Relaxed structures from a DFT study of interstitial H in amorphous In-Ga-Zn oxide (In:Ga:Zn = 2:1:1)

They can include metastable forms and reference structures, such as a clean host or a free molecule. Learned potentials proposed many of the starting structures, and made any amorphous part.

A periodic cell (Ga18HIn36O99Zn18, charge +1), relaxed in r2SCAN:
172
Lattice="13.0108 0 0 0 13.0108 0 0 0 13.0108" pbc="T T T"
O 2.994 12.762 0.026
O 7.31 3.265 0.131
Zn 5.187 6.29 0.114
Zn 8.103 5.056 0.168
O 8.955 6.856 0.208
O 5.816 10.617 0.307
In 11.653 0.04 0.533
Zn 4.023 3.309 0.475
O 11.695 6.961 0.474
O 12.754 4.12 0.746
In 1.63 10.917 0.68
O 5.42 0.99 0.829
H 9.113 12.716 0.764
Ga 7.162 1.583 0.851
O 6.362 7.653 0.89
Zn 10.245 10.395 0.979
Ga 0.18 5.877 1.139
O 4.458 4.972 1.261
Zn 2.373 7.929 1.343
O 3.353 9.742 1.316
Zn 1.029 2.623 1.413
O 9.597 4.643 1.428
O 9.789 12.388 1.418
Zn 11.081 3.262 1.451
O 0.624 9.091 1.49
O 2.979 2.414 1.815
O 12.941 1.019 1.869
In 3.56 0.422 1.997
In 10.223 6.715 2.041
Zn 6.318 11.047 2.141
O 12.042 11.359 2.144
O 1.659 6.339 2.222
O 8.123 1.592 2.41
O 10.236 9.066 2.52
O 1.964 11.853 2.593
Zn 12.328 9.574 2.845
In 8.575 3.576 2.885
O 12.077 6.012 2.892
In 6.819 7.586 2.853
Ga 0.22 12.563 2.884
Ga 4.898 4.831 3.016
O 4.814 12.037 3.03
Zn 8.987 0.056 3.146
O 6.507 3.948 3.14
O 5.827 9.44 3.211
O 0.911 3.376 3.348
O 8.026 11.299 3.296
O 10.65 3.065 3.413
O 8.535 6.528 3.388
In 3.445 10.346 3.359
O 5.24 6.557 3.69
Ga 9.275 9.994 3.817
In 0.81 6.996 3.949
O 2.785 8.366 3.852
Ga 2.463 2.834 4.115
O 3.009 1.001 4.202
In 12.233 4.269 4.191
O 3.857 4.071 4.321
O 12.954 8.786 4.526
O 0.047 12.54 4.663
Zn 6.5 3.096 4.845
Ga 4.129 7.575 4.755
Ga 6.464 9.95 4.86
O 8.514 3.882 5.027
O 8.078 9.026 4.972
In 4.767 12.961 5.038
O 9.636 0.498 5.077
Ga 8.766 5.808 5.122
O 6.45 1.204 5.152
O 10.282 10.504 5.272
O 3.334 11.264 5.34
Zn 1.88 12.679 5.269
O 10.523 5.966 5.479
O 0.223 5.726 5.57
In 10.059 2.552 5.699
O 5.202 8.845 5.728
O 6.243 11.49 5.754
In 11.482 12.108 5.85
O 11.973 3.16 6.003
In 7.818 12.862 6.006
O 2.148 3.105 6.051
Ga 0.509 9.143 6.225
O 7.49 6.199 6.337
O 3.987 6.542 6.286
O 5.78 3.686 6.544
In 3.766 4.457 6.539
Ga 11.645 6.527 6.78
O 2.259 8.942 6.768
In 9.077 9.508 6.84
O 1.233 0.08 7.025
O 4.144 0.543 7.017
O 12.636 10.572 7.008
In 0.495 4.146 7.123
In 3.981 10.209 7.123
In 5.953 7.373 7.156
O 12.907 7.781 7.379
O 8.728 11.509 7.434
O 11.265 0.188 7.633
In 2.409 1.605 7.644
In 5.457 1.94 7.713
O 9.155 2.954 7.692
O 10.282 8.046 7.725
In 7.299 4.639 7.816
O 7.158 0.711 7.868
O 2.228 5.297 7.982
In 2.756 7.32 8.007
O 7.461 8.66 8.112
O 11.899 5.258 8.19
O 3.768 3.044 8.43
O 4.619 8.512 8.398
In 0.847 11.653 8.389
O 0.887 2.677 8.621
O 5.749 5.847 8.564
O 5.457 11.007 8.621
Ga 10.038 12.235 8.583
Zn 12.414 1.396 8.838
In 11.912 8.955 8.849
O 2.777 10.87 8.859
Ga 8.227 1.905 8.95
O 8.771 5.493 9.037
Zn 8.811 7.381 8.962
Zn 7.112 12.124 9.008
O 6.61 2.986 9.14
In 10.265 4.077 9.324
O 10.672 10.665 9.319
Ga 6.219 9.406 9.4
O 8.998 0.305 9.64
In 2.666 4.118 9.821
O 0.353 10.156 9.806
Zn 12.728 5.929 9.903
Ga 4.216 11.738 9.908
O 0.19 12.941 9.914
O 2.184 7.845 9.966
O 11.349 2.399 10.112
O 3.215 0.306 10.222
Zn 5.51 6.469 10.342
Ga 2.208 9.675 10.334
O 7.624 10.664 10.252
O 12.076 7.652 10.532
O 8.664 2.858 10.574
O 0.951 4.758 10.719
O 5.771 12.675 10.731
O 3.761 5.614 10.844
O 9.156 8.143 10.752
O 6.103 8.294 10.873
O 11.141 4.977 11.043
Zn 12.29 11.414 11.036
O 3.937 10.286 11.099
In 9.642 10.254 11.078
In 6.576 3.541 11.187
In 9.779 1.287 11.43
In 1.514 0.45 11.511
Ga 2.586 6.845 11.518
O 4.573 2.891 11.67
In 12.56 3.404 11.684
In 10.471 6.793 11.729
O 10.634 12.361 11.698
O 6.603 5.562 11.813
In 4.503 0.82 11.925
O 1.605 9.608 12.063
In 7.087 11.67 12.082
O 1.208 2.29 12.288
In 7.605 8.248 12.349
O 11.29 9.835 12.374
In 12.902 8.507 12.508
O 0.298 12.118 12.594
O 8.059 0.417 12.677
O 1.192 6.789 12.694
O 3.825 7.711 12.701
Ga 4.402 9.528 12.756
O 11.049 2.032 12.942
O 8.508 10.151 12.875

A periodic cell (Ga18HIn36O99Zn18, charge +1), relaxed in HSE06:
172
Lattice="13.0108 0 0 0 13.0108 0 0 0 13.0108" pbc="T T T"
O 7.326 3.236 0.133
Zn 5.184 6.29 0.12
O 2.996 12.748 0.062
Zn 8.09 5.051 0.175
O 8.958 6.851 0.21
O 5.845 10.581 0.305
In 11.653 0.047 0.515
Zn 4.05 3.303 0.489
O 11.69 6.988 0.479
O 12.74 4.131 0.717
In 1.632 10.923 0.681
H 9.135 12.721 0.757
O 5.478 0.875 0.855
Ga 7.185 1.556 0.85
O 6.385 7.623 0.886
Zn 10.26 10.398 1.002
Ga 0.168 5.884 1.106
O 4.48 4.963 1.269
O 3.358 9.764 1.318
Zn 1.041 2.576 1.37
Zn 11.068 3.279 1.425
O 9.569 4.646 1.445
Zn 2.369 7.959 1.358
O 9.809 12.4 1.408
O 0.631 9.108 1.469
O 3.018 2.368 1.804
O 12.928 0.991 1.858
In 3.588 0.389 2.015
In 10.222 6.698 2.044
O 12.035 11.342 2.142
O 1.628 6.367 2.185
Zn 6.318 11.031 2.153
O 8.142 1.587 2.407
O 10.244 9.074 2.552
O 1.949 11.838 2.606
In 6.83 7.573 2.841
Zn 12.335 9.559 2.84
In 8.596 3.552 2.9
O 12.057 5.982 2.873
Ga 0.2 12.547 2.881
Ga 4.939 4.832 3.014
O 4.803 11.994 3.058
Zn 8.995 0.051 3.156
O 6.545 3.962 3.161
O 5.902 9.416 3.22
O 0.945 3.295 3.275
O 8.065 11.29 3.304
O 10.672 3.062 3.39
O 8.547 6.566 3.396
In 3.411 10.355 3.374
O 5.253 6.56 3.678
O 2.824 8.378 3.831
In 0.783 6.964 3.927
Ga 9.297 9.992 3.862
Ga 2.501 2.815 4.06
In 12.311 4.205 4.129
O 3.032 0.978 4.195
O 3.892 4.046 4.288
O 13.006 8.778 4.508
Ga 4.15 7.583 4.743
O 0.036 12.536 4.659
Zn 6.496 3.087 4.858
Ga 6.48 9.954 4.873
O 8.549 3.901 5.022
O 8.099 9.057 5.037
O 9.617 0.524 5.107
O 6.455 1.19 5.115
Ga 8.763 5.825 5.119
In 4.775 12.956 5.06
O 10.295 10.507 5.329
Zn 1.88 12.661 5.253
O 0.408 5.584 5.4
O 3.341 11.255 5.366
O 10.491 6.098 5.535
In 10.063 2.563 5.698
O 5.205 8.854 5.73
O 6.263 11.503 5.747
In 11.517 12.086 5.882
O 2.153 3.135 5.984
O 11.955 3.193 5.97
In 7.808 12.893 6.026
Ga 0.488 9.099 6.23
O 7.456 6.182 6.315
O 4.014 6.542 6.27
In 3.747 4.468 6.473
O 5.756 3.68 6.555
O 2.234 8.909 6.792
In 9.05 9.544 6.884
O 1.249 0.077 7.015
O 4.126 0.606 6.996
Ga 11.333 6.657 7.002
O 12.678 10.561 7.028
In 0.446 4.241 7.056
In 5.96 7.383 7.145
In 3.958 10.188 7.131
O 12.798 7.771 7.358
In 2.363 1.674 7.528
O 8.709 11.533 7.457
O 11.286 0.156 7.649
O 9.156 2.946 7.693
In 5.415 1.968 7.763
In 7.271 4.649 7.81
O 10.227 8.079 7.82
O 7.116 0.729 7.88
O 2.212 5.333 7.933
In 2.801 7.319 8.012
O 7.447 8.667 8.124
O 11.826 5.285 8.202
O 3.714 3.061 8.417
O 4.619 8.512 8.384
In 0.876 11.678 8.394
O 0.845 2.735 8.505
O 5.767 5.881 8.564
O 5.453 10.995 8.633
Ga 10.037 12.24 8.593
Zn 12.427 1.425 8.836
Ga 8.212 1.911 8.936
In 11.944 8.997 8.874
O 2.784 10.869 8.864
O 8.775 5.498 8.979
Zn 8.728 7.389 9.04
Zn 7.108 12.126 9.021
O 6.602 3.008 9.147
In 10.233 4.071 9.344
O 10.656 10.658 9.317
Ga 6.217 9.409 9.416
O 8.992 0.319 9.628
In 2.598 4.174 9.736
O 0.366 10.191 9.813
Zn 12.68 5.927 9.922
Ga 4.229 11.723 9.927
O 0.23 12.974 9.907
O 2.197 7.859 9.954
O 11.34 2.412 10.11
O 3.242 0.268 10.296
Ga 2.216 9.68 10.336
O 7.637 10.66 10.267
Zn 5.505 6.445 10.353
O 12.064 7.671 10.529
O 8.653 2.848 10.565
O 0.894 4.711 10.675
O 3.716 5.611 10.812
O 9.156 8.147 10.791
O 5.786 12.646 10.754
O 6.135 8.273 10.868
Zn 12.306 11.448 11.033
O 11.1 4.991 11.052
O 3.95 10.265 11.101
In 9.656 10.253 11.09
In 6.581 3.507 11.206
In 9.771 1.284 11.419
In 1.536 0.448 11.527
Ga 2.589 6.87 11.515
O 4.639 2.818 11.729
In 12.535 3.395 11.683
O 10.648 12.374 11.678
O 6.581 5.521 11.812
In 10.477 6.81 11.751
In 4.531 0.767 11.973
O 1.609 9.618 12.061
In 7.104 11.656 12.094
O 1.166 2.267 12.295
In 7.612 8.264 12.37
O 11.298 9.843 12.374
In 12.907 8.523 12.505
O 1.16 6.785 12.639
O 0.31 12.128 12.597
O 8.079 0.4 12.667
O 3.822 7.714 12.706
Ga 4.398 9.534 12.767
O 11.035 2.029 12.924
O 8.525 10.149 12.876

A periodic cell (Ga18In36O99Zn18), relaxed in r2SCAN:
171
Lattice="13.0108 0 0 0 13.0108 0 0 0 13.0108" pbc="T T T"
O 7.31 3.341 0.098
Zn 5.179 6.329 0.111
Zn 8.106 5.09 0.201
O 8.968 6.858 0.2
O 5.727 10.707 0.3
O 11.685 6.859 0.433
Zn 4.226 3.23 0.548
In 11.59 0.006 0.606
O 5.36 1.296 0.763
Ga 7.18 1.639 0.793
O 12.776 4.09 0.753
O 6.398 7.635 0.926
Zn 10.134 10.39 0.941
In 1.307 10.793 0.863
Ga 0.212 5.846 1.139
O 4.514 4.972 1.251
O 3.22 9.797 1.332
Zn 1.074 2.628 1.408
O 9.62 4.636 1.441
Zn 2.388 7.89 1.36
Zn 11.107 3.232 1.46
O 0.541 8.834 1.55
O 10.043 12.168 1.685
O 2.994 2.431 1.824
In 3.579 0.441 1.906
O 12.915 1.069 1.885
In 10.249 6.695 2.028
Zn 6.315 11.059 2.115
O 12.51 11.251 2.091
O 1.721 6.258 2.225
O 8.11 1.602 2.374
O 10.241 9.058 2.512
O 2.067 11.972 2.558
In 8.596 3.573 2.895
O 12.114 6.005 2.889
In 6.841 7.613 2.893
Zn 12.258 9.506 2.877
Ga 0.33 12.671 2.925
Zn 9.003 0.027 2.986
Ga 4.902 4.866 3.02
O 4.854 12.113 2.999
O 6.531 3.996 3.127
O 5.767 9.464 3.194
In 3.467 10.409 3.347
O 7.943 11.299 3.294
O 10.669 3.07 3.431
O 0.945 3.361 3.382
O 8.571 6.543 3.397
O 5.247 6.587 3.706
O 2.786 8.393 3.834
Ga 9.257 10.044 3.753
In 0.848 7.006 3.906
O 3.027 1.024 4.236
Ga 2.49 2.844 4.178
In 12.276 4.26 4.195
O 3.889 4.087 4.337
O 12.924 8.73 4.552
O 0.07 12.618 4.694
Zn 6.498 3.167 4.833
Ga 4.122 7.61 4.759
Ga 6.455 10.007 4.819
O 8.057 9.048 4.911
O 8.534 3.904 5.03
In 4.766 12.998 5.032
O 9.647 0.528 5.074
Ga 8.819 5.823 5.126
O 6.418 1.291 5.244
O 10.273 10.534 5.203
O 3.34 11.292 5.333
Zn 1.903 12.792 5.345
O 10.583 5.928 5.484
O 0.302 5.706 5.57
In 10.09 2.564 5.688
O 5.207 8.884 5.719
O 6.26 11.543 5.727
In 11.454 12.141 5.806
O 12.012 3.156 6.01
In 7.838 12.902 5.976
O 2.217 3.07 6.116
Ga 0.489 9.126 6.233
O 7.557 6.253 6.347
O 3.994 6.563 6.287
O 5.811 3.779 6.534
In 3.77 4.466 6.58
Ga 11.82 6.408 6.713
O 2.245 8.927 6.758
In 9.061 9.535 6.785
O 12.604 10.568 6.97
O 1.286 0.106 7.105
O 4.204 0.523 7.06
In 5.955 7.392 7.132
In 3.947 10.215 7.114
In 0.584 4.029 7.162
O 12.895 7.769 7.4
O 8.751 11.528 7.394
O 11.304 0.157 7.637
In 5.527 1.979 7.609
O 9.2 2.969 7.683
O 10.232 8.13 7.732
In 7.354 4.679 7.811
O 7.199 0.726 7.861
In 2.53 1.47 7.969
O 2.276 5.293 8.038
In 2.759 7.328 8.032
O 7.438 8.695 8.085
O 11.987 5.2 8.181
O 4.605 8.515 8.386
In 0.772 11.634 8.375
O 3.848 3.06 8.469
O 5.804 5.882 8.563
O 5.421 11.018 8.6
Ga 10.039 12.233 8.573
O 0.93 2.618 8.697
O 2.723 10.871 8.844
Zn 12.428 1.371 8.857
Ga 8.265 1.923 8.944
Zn 8.807 7.411 8.928
In 11.858 8.935 8.851
O 8.829 5.515 9.048
Zn 7.068 12.163 8.994
O 6.659 3.014 9.095
In 10.311 4.064 9.313
O 10.673 10.684 9.342
Ga 6.219 9.442 9.371
O 9.029 0.327 9.628
O 0.303 10.142 9.809
In 2.795 4.124 9.923
Zn 12.788 5.9 9.904
Ga 4.155 11.765 9.861
O 0.182 12.909 9.94
O 3.162 0.395 10.049
O 2.166 7.883 9.988
O 11.363 2.376 10.121
O 7.607 10.714 10.224
Zn 5.531 6.542 10.319
Ga 2.125 9.71 10.374
O 12.064 7.61 10.513
O 8.696 2.883 10.564
O 1.01 4.731 10.723
O 9.137 8.144 10.742
O 5.703 12.673 10.685
O 3.81 5.711 10.864
O 6.084 8.358 10.856
O 11.186 4.957 11.025
In 6.627 3.626 11.133
In 9.614 10.266 11.082
O 3.825 10.36 11.104
Zn 12.257 11.424 11.065
In 1.517 0.422 11.531
In 9.746 1.261 11.463
Ga 2.605 6.904 11.535
O 4.57 3.023 11.568
In 12.59 3.378 11.675
In 10.442 6.752 11.686
O 10.576 12.316 11.733
In 4.514 0.955 11.791
O 6.629 5.646 11.79
O 1.511 9.617 12.119
In 7.059 11.696 12.069
O 1.225 2.277 12.278
In 7.577 8.213 12.329
O 11.246 9.778 12.397
O 7.918 0.519 12.521
In 12.853 8.424 12.495
O 0.271 12.143 12.613
O 1.205 6.754 12.688
O 3.817 7.789 12.739
Ga 4.265 9.663 12.78
O 8.422 10.137 12.849
O 3.094 12.89 12.895
O 11.03 2.003 12.956

A periodic cell (Ga18HIn36O99Zn18, charge -1), relaxed in r2SCAN:
172
Lattice="13.0108 0 0 0 13.0108 0 0 0 13.0108" pbc="T T T"
In 12.345 0.645 0.175
O 7.356 3.344 0.215
Zn 5.174 6.313 0.207
O 5.787 10.402 0.196
Zn 8.021 5.18 0.272
O 8.911 6.945 0.259
O 11.653 6.862 0.406
Zn 4.444 3.163 0.742
O 12.893 4.109 0.735
Zn 10.484 11.116 0.66
In 1.28 10.729 0.815
O 5.418 1.322 0.91
Ga 7.239 1.634 0.947
Ga 0.205 5.904 1.11
O 6.386 7.563 1.095
Zn 2.378 7.878 1.313
O 3.196 9.773 1.267
O 9.616 4.749 1.422
O 4.563 4.953 1.363
Zn 11.118 3.475 1.457
O 0.526 8.81 1.487
Zn 1.143 2.862 1.626
O 0.483 0.984 1.841
O 12.266 11.206 1.832
O 3.023 2.469 1.916
In 3.287 0.39 1.98
In 10.248 6.776 2.078
Zn 5.91 10.674 2.089
O 1.72 6.264 2.168
O 9.472 11.708 2.223
O 8.337 1.655 2.415
O 10.36 8.837 2.617
O 1.844 11.798 2.621
Zn 12.215 9.428 2.78
In 8.634 3.687 2.921
O 12.137 6.002 2.872
O 4.709 12.054 2.92
Ga 12.932 12.59 2.879
Zn 9.742 0.466 2.967
H 11.361 0.522 2.961
In 7 7.716 3.048
O 7.523 9.845 3.042
Ga 5.007 4.911 3.122
O 6.554 3.901 3.178
Ga 9.328 10.231 3.274
O 10.706 3.158 3.383
O 5.137 9.314 3.398
In 3.241 10.34 3.394
O 0.963 3.438 3.509
O 8.585 6.378 3.472
O 5.393 6.594 3.835
In 0.872 6.989 3.901
O 2.635 8.284 3.921
O 2.974 0.971 4.221
Ga 2.548 2.829 4.177
In 12.232 4.308 4.246
O 3.927 4.09 4.371
O 12.887 8.723 4.515
Ga 4.171 7.705 4.696
O 12.958 12.26 4.656
Ga 6.338 9.857 4.771
Zn 6.577 3.105 4.897
In 4.757 12.92 4.969
O 8.567 3.829 5.084
O 9.825 10.619 5.063
O 9.67 0.581 5.186
Ga 8.816 5.762 5.219
Zn 1.777 12.674 5.208
O 6.391 1.248 5.324
O 7.55 8.571 5.347
O 3.274 11.296 5.35
O 6.396 11.533 5.441
O 10.602 5.811 5.532
O 0.326 5.684 5.585
In 10.095 2.565 5.845
In 11.268 12.034 5.786
O 5.008 8.974 5.873
O 12.033 3.122 6.033
In 7.863 12.883 5.996
O 2.26 3.033 6.114
Ga 0.398 9.093 6.21
O 4.014 6.584 6.254
O 7.622 6.127 6.51
O 5.838 3.73 6.579
In 3.826 4.483 6.555
Ga 11.857 6.325 6.714
In 8.86 9.491 6.686
O 2.113 8.966 6.863
O 1.245 0.064 7.001
O 4.23 0.456 7.022
O 12.421 10.495 6.968
In 6.014 7.441 7.054
In 0.612 3.998 7.155
In 3.842 10.227 7.159
O 12.786 7.75 7.379
O 8.741 11.495 7.47
O 11.273 0.121 7.623
In 5.547 1.907 7.619
In 2.53 1.459 7.769
O 9.192 2.908 7.787
O 10.099 8.262 7.79
O 7.234 0.668 7.93
In 7.27 4.645 7.955
O 2.277 5.276 7.978
In 2.819 7.313 7.996
O 12.003 5.152 8.201
O 7.367 8.659 8.205
In 0.703 11.602 8.278
O 3.855 3.019 8.42
O 4.57 8.506 8.457
O 5.749 5.938 8.564
O 5.411 11.002 8.605
Ga 10.029 12.245 8.624
O 0.972 2.559 8.666
In 11.79 8.963 8.806
Zn 12.42 1.36 8.863
Zn 8.734 7.358 8.907
O 2.688 10.941 8.853
Zn 7.107 12.039 8.967
Ga 8.256 1.864 9.056
O 6.634 2.941 9.175
O 8.795 5.469 9.158
In 10.299 4.043 9.327
Ga 6.108 9.365 9.431
O 10.737 10.807 9.529
O 0.309 10.086 9.707
O 9.073 0.294 9.779
In 2.778 4.122 9.8
Zn 12.767 5.94 9.913
O 2.13 7.822 9.941
Ga 4.193 11.762 9.865
O 0.15 12.851 9.868
O 3.317 0.433 10.002
O 11.347 2.371 10.104
O 7.574 10.643 10.24
Ga 2.086 9.667 10.303
Zn 5.519 6.52 10.36
O 11.942 7.613 10.485
O 8.671 2.852 10.658
O 0.996 4.684 10.658
O 3.771 5.654 10.815
O 8.988 8.001 10.775
O 5.737 12.6 10.783
O 11.173 4.974 11.022
O 5.998 8.347 10.982
In 9.525 9.994 10.985
O 3.773 10.345 11.063
Zn 12.21 11.379 11.055
In 6.641 3.581 11.241
In 1.697 0.298 11.294
Ga 2.57 6.848 11.493
In 9.693 1.283 11.638
In 12.556 3.448 11.624
O 4.636 2.976 11.698
In 10.338 6.698 11.724
O 6.571 5.607 11.849
In 4.656 0.928 11.921
O 1.517 9.5 12.063
In 7.104 11.648 12.12
O 0.788 1.905 12.176
O 11.294 9.902 12.219
O 10.791 12.57 12.225
In 12.795 8.409 12.414
O 0.493 12.036 12.427
In 7.469 8.337 12.519
O 7.909 0.498 12.634
O 1.128 6.709 12.589
O 3.778 7.692 12.727
Ga 4.205 9.556 12.686
O 8.527 10.211 12.805
O 3.123 12.958 12.906
O 11.014 2.281 12.962

A periodic cell (Ga18HIn36O99Zn18, charge -1), relaxed in HSE06:
172
Lattice="13.0108 0 0 0 13.0108 0 0 0 13.0108" pbc="T T T"
In 12.333 0.66 0.147
O 7.383 3.306 0.215
Zn 5.173 6.309 0.219
O 8.926 6.911 0.24
O 5.759 10.441 0.221
Zn 8.027 5.151 0.279
O 11.657 6.872 0.408
O 12.887 4.114 0.713
Zn 10.504 11.113 0.67
Zn 4.456 3.137 0.76
In 1.276 10.743 0.824
O 5.423 1.289 0.941
Ga 7.238 1.605 0.954
Ga 0.198 5.904 1.103
O 6.404 7.566 1.072
Zn 2.353 7.887 1.29
O 3.182 9.775 1.275
Zn 11.104 3.48 1.427
O 4.595 4.932 1.371
O 9.596 4.748 1.461
O 0.519 8.827 1.472
Zn 1.128 2.844 1.613
O 0.408 0.997 1.835
O 12.273 11.205 1.842
O 3.019 2.451 1.948
In 3.319 0.376 2.004
In 10.242 6.771 2.083
Zn 5.921 10.68 2.111
O 1.699 6.281 2.166
O 9.47 11.668 2.232
O 8.331 1.631 2.422
O 10.369 8.822 2.627
O 1.851 11.808 2.626
Zn 12.218 9.423 2.785
In 8.65 3.64 2.933
O 12.129 5.999 2.863
O 4.711 12.051 2.949
Ga 12.906 12.599 2.878
Zn 9.713 0.421 2.987
H 11.338 0.514 3.012
In 6.983 7.728 3.023
Ga 5.041 4.915 3.126
O 7.53 9.826 3.072
O 6.586 3.917 3.207
Ga 9.337 10.205 3.298
O 10.723 3.148 3.356
O 5.144 9.323 3.412
In 3.247 10.341 3.399
O 0.973 3.449 3.489
O 8.575 6.435 3.47
O 5.387 6.614 3.809
In 0.868 6.995 3.894
O 2.64 8.289 3.928
Ga 2.574 2.833 4.112
O 2.99 0.973 4.234
In 12.238 4.296 4.208
O 3.944 4.092 4.353
O 12.914 8.726 4.517
Ga 4.175 7.712 4.696
O 12.948 12.27 4.652
Ga 6.342 9.86 4.791
Zn 6.59 3.098 4.92
In 4.765 12.923 4.987
O 8.594 3.829 5.078
O 9.854 10.61 5.078
O 9.656 0.58 5.224
Ga 8.797 5.776 5.2
Zn 1.781 12.646 5.187
O 6.402 1.237 5.311
O 7.553 8.604 5.402
O 3.29 11.288 5.36
O 6.404 11.541 5.443
O 10.57 5.869 5.524
O 0.303 5.692 5.556
In 11.28 12.03 5.796
In 10.096 2.559 5.851
O 5.004 8.975 5.877
O 12.015 3.155 6.001
In 7.847 12.897 6.028
O 2.252 3.078 6.068
O 4.03 6.584 6.246
Ga 0.405 9.092 6.217
In 3.825 4.497 6.515
O 7.563 6.099 6.462
O 5.814 3.716 6.593
Ga 11.843 6.336 6.689
In 8.864 9.519 6.708
O 2.119 8.95 6.872
O 1.268 0.047 6.99
O 4.223 0.509 7.012
In 6.029 7.461 7.049
O 12.459 10.508 6.972
In 0.592 4.029 7.109
In 3.838 10.216 7.17
O 12.754 7.761 7.365
O 8.737 11.511 7.478
O 11.286 0.094 7.629
In 2.499 1.525 7.638
In 5.524 1.927 7.671
O 9.218 2.881 7.787
O 10.096 8.318 7.823
O 2.271 5.301 7.936
O 7.205 0.682 7.954
In 7.237 4.668 7.951
In 2.85 7.318 7.995
O 11.994 5.162 8.17
O 7.369 8.65 8.219
In 0.725 11.615 8.289
O 3.817 3.026 8.416
O 4.576 8.513 8.448
O 0.959 2.581 8.589
O 5.749 5.968 8.559
O 5.408 10.996 8.626
Ga 10.032 12.244 8.631
In 11.803 8.977 8.81
Zn 12.432 1.364 8.867
Zn 8.75 7.363 8.912
O 2.694 10.932 8.862
Ga 8.259 1.871 9.05
Zn 7.094 12.053 9.006
O 8.803 5.461 9.09
O 6.642 2.972 9.175
In 10.295 4.046 9.304
Ga 6.12 9.36 9.435
O 10.736 10.812 9.546
In 2.722 4.156 9.738
O 0.315 10.094 9.703
O 9.077 0.302 9.773
Zn 12.739 5.941 9.886
O 2.151 7.825 9.936
Ga 4.197 11.742 9.893
O 0.176 12.86 9.871
O 3.348 0.398 10.093
O 11.355 2.402 10.077
O 7.589 10.636 10.246
Ga 2.087 9.663 10.308
Zn 5.511 6.498 10.368
O 11.953 7.625 10.487
O 0.964 4.677 10.63
O 8.66 2.831 10.661
O 3.742 5.635 10.797
O 9.017 7.991 10.779
O 5.754 12.574 10.814
O 11.153 4.982 11
O 6.021 8.33 10.975
In 9.53 9.984 10.988
O 3.773 10.324 11.077
Zn 12.22 11.377 11.056
In 1.703 0.302 11.318
In 6.646 3.552 11.259
Ga 2.574 6.853 11.488
In 9.661 1.266 11.649
In 12.535 3.451 11.605
O 4.691 2.921 11.743
In 10.366 6.705 11.73
O 6.564 5.575 11.851
In 4.66 0.884 11.95
O 1.504 9.517 12.063
In 7.109 11.611 12.132
O 0.767 1.909 12.157
O 11.293 9.901 12.218
O 10.786 12.577 12.233
In 12.799 8.418 12.417
O 0.492 12.046 12.437
In 7.495 8.288 12.49
O 1.134 6.72 12.587
O 7.912 0.457 12.655
O 3.781 7.693 12.723
Ga 4.203 9.561 12.707
O 8.508 10.163 12.79
O 10.998 2.285 12.927
O 3.11 12.973 12.95
